Relaxed crystal structures

Tl2SnTe5 (I4/mcm), relaxed in r2SCAN:
{"group": "I4/mcm", "cell": {"a": 8.523, "c": 15.321}, "sites": [["Tl", "4a", 0, 0, 0.25], ["Tl", "4c", 0, 0, 0], ["Sn", "4b", 0, 0.5, 0.25], ["Te", "4d", 0, 0.5, 0], ["Te", "16l", 0.1816, 0.6816, 0.136]]}

K3Sn2I7 (I4/mmm), relaxed in r2SCAN:
{"group": "I4/mmm", "cell": {"a": 6.196, "c": 29.979}, "sites": [["K", "2b", 0, 0, 0.5], ["K", "4e", 0, 0, 0.324], ["Sn", "4e", 0, 0, 0.1069], ["I", "2a", 0, 0, 0], ["I", "8g", 0, 0.5, 0.102], ["I", "4e", 0, 0, 0.2082]]}

K2SrSnI6 (P21/c), relaxed in r2SCAN:
{"group": "P2_1/n", "cell": {"a": 8.183, "b": 8.923, "c": 12.074, "beta": 90.65}, "sites": [["K", "4e", 0.9591, 0.5991, 0.2528], ["Sr", "2a", 0, 0, 0], ["Sn", "2d", 0, 0, 0.5], ["I", "4e", 0.1354, 0.9598, 0.2549], ["I", "4e", 0.673, 0.8089, 0.065], ["I", "4e", 0.6798, 0.8163, 0.4345]]}

K2SrSnI6 (R3), relaxed in r2SCAN:
{"group": "R3", "cell": {"a": 8.418, "c": 23.31}, "sites": [["K", "3a", 0, 0, 0.353], ["K", "3a", 0, 0, 0.6435], ["Sr", "3a", 0, 0, 0.1594], ["Sn", "3a", 0, 0, 0.8379], ["I", "9b", 0.3276, 0.0387, 0.2465], ["I", "9b", 0.6882, 0.976, 0.7533]]}

K2BaSnI6 (R3), relaxed in r2SCAN:
{"group": "R3", "cell": {"a": 8.617, "c": 23.1}, "sites": [["K", "3a", 0, 0, 0.354], ["K", "3a", 0, 0, 0.6435], ["Ba", "3a", 0, 0, 0.1561], ["Sn", "3a", 0, 0, 0.8432], ["I", "9b", 0.3323, 0.044, 0.2515], ["I", "9b", 0.7106, 1.0013, 0.7567]]}

K2SrSnI6 (P2/m), relaxed in r2SCAN:
{"group": "P2/m", "cell": {"a": 13.037, "b": 4.464, "c": 18.503, "beta": 89.74}, "sites": [["Sr", "2n", 0.6173, 0.5, 0.0668], ["K", "2m", 0.8003, 0, 0.2907], ["Sn", "2n", 0.4723, 0.5, 0.3857], ["K", "2m", 0.1363, 0, 0.4565], ["I", "2m", 0.4144, 0, 0.0841], ["I", "2m", 0.79, 0, 0.1009], ["I", "2n", 0.5965, 0.5, 0.2515], ["I", "2m", 0.331, 0, 0.321], ["I", "2n", 0.9437, 0.5, 0.3946], ["I", "2m", 0.6361, 0, 0.4441]]}

K2SrSnI6 (P21/m), relaxed in r2SCAN:
{"group": "P2_1/m", "cell": {"a": 12.475, "b": 4.75, "c": 19.175, "beta": 94.69}, "sites": [["Sr", "2e", 0.6082, 0.75, 0.0887], ["K", "2e", 0.8245, 0.25, 0.2933], ["Sn", "2e", 0.4849, 0.75, 0.3896], ["K", "2e", 0.155, 0.25, 0.4592], ["I", "2e", 0.4222, 0.25, 0.0832], ["I", "2e", 0.7866, 0.25, 0.1092], ["I", "2e", 0.6165, 0.75, 0.2651], ["I", "2e", 0.3443, 0.25, 0.3295], ["I", "2e", 0.9775, 0.75, 0.3873], ["I", "2e", 0.6533, 0.25, 0.4616]]}

K2CaSnI6 (P21/m), relaxed in r2SCAN:
{"group": "P2_1/m", "cell": {"a": 12.585, "b": 4.634, "c": 18.706, "beta": 94.89}, "sites": [["Ca", "2e", 0.6002, 0.75, 0.0851], ["K", "2e", 0.8216, 0.25, 0.2853], ["Sn", "2e", 0.482, 0.75, 0.386], ["K", "2e", 0.1545, 0.25, 0.4583], ["I", "2e", 0.4261, 0.25, 0.0826], ["I", "2e", 0.7678, 0.25, 0.0976], ["I", "2e", 0.6126, 0.75, 0.2582], ["I", "2e", 0.3388, 0.25, 0.3234], ["I", "2e", 0.9748, 0.75, 0.384], ["I", "2e", 0.6517, 0.25, 0.461]]}

Na2SrSnI6 (P21/m), relaxed in r2SCAN:
{"group": "P2_1/m", "cell": {"a": 11.185, "b": 4.628, "c": 20.064, "beta": 107.45}, "sites": [["Sr", "2e", 0.5949, 0.75, 0.107], ["Na", "2e", 0.7557, 0.25, 0.3188], ["Sn", "2e", 0.4331, 0.75, 0.3872], ["Na", "2e", 0.1304, 0.25, 0.4624], ["I", "2e", 0.3778, 0.25, 0.0518], ["I", "2e", 0.7996, 0.25, 0.1722], ["I", "2e", 0.5405, 0.75, 0.2648], ["I", "2e", 0.2473, 0.25, 0.3302], ["I", "2e", 0.9416, 0.75, 0.3967], ["I", "2e", 0.6519, 0.25, 0.4656]]}

K2SrSnI6 (C2), relaxed in r2SCAN:
{"group": "C2", "cell": {"a": 8.222, "b": 14.546, "c": 8.472, "beta": 107.86}, "sites": [["Sr", "2a", 0, 0.1667, 0], ["Sn", "2a", 0, 0.8378, 0], ["K", "2b", 0, 0.3476, 0.5], ["K", "2b", 0, 0.66, 0.5], ["I", "4c", 0.2168, 1.0014, 0.2355], ["I", "4c", 0.2524, 0.3247, 0.228], ["I", "4c", 0.2388, 0.6867, 0.2257]]}

K2SrSnI6 (C2), relaxed in r2SCAN:
{"group": "C2", "cell": {"a": 8.612, "b": 14.368, "c": 8.144, "beta": 108.38}, "sites": [["Sr", "2a", 0, 0.1667, 0], ["K", "2a", 0, 0.8409, 0], ["Sn", "2b", 0, 0.3424, 0.5], ["K", "2b", 0, 0.6704, 0.5], ["I", "4c", 0.2534, 1.0094, 0.2328], ["I", "4c", 0.2215, 0.3318, 0.2498], ["I", "4c", 0.2872, 0.6895, 0.2734]]}

K2EuSnI6 (C2), relaxed in r2SCAN:
{"group": "C2", "cell": {"a": 8.19, "b": 14.447, "c": 8.461, "beta": 107.86}, "sites": [["Eu", "2a", 0, 0.1667, 0], ["Sn", "2a", 0, 0.8371, 0], ["K", "2b", 0, 0.3471, 0.5], ["K", "2b", 0, 0.6607, 0.5], ["I", "4c", 0.2154, 0.0022, 0.235], ["I", "4c", 0.2497, 0.3247, 0.226], ["I", "4c", 0.2404, 0.6847, 0.2245]]}
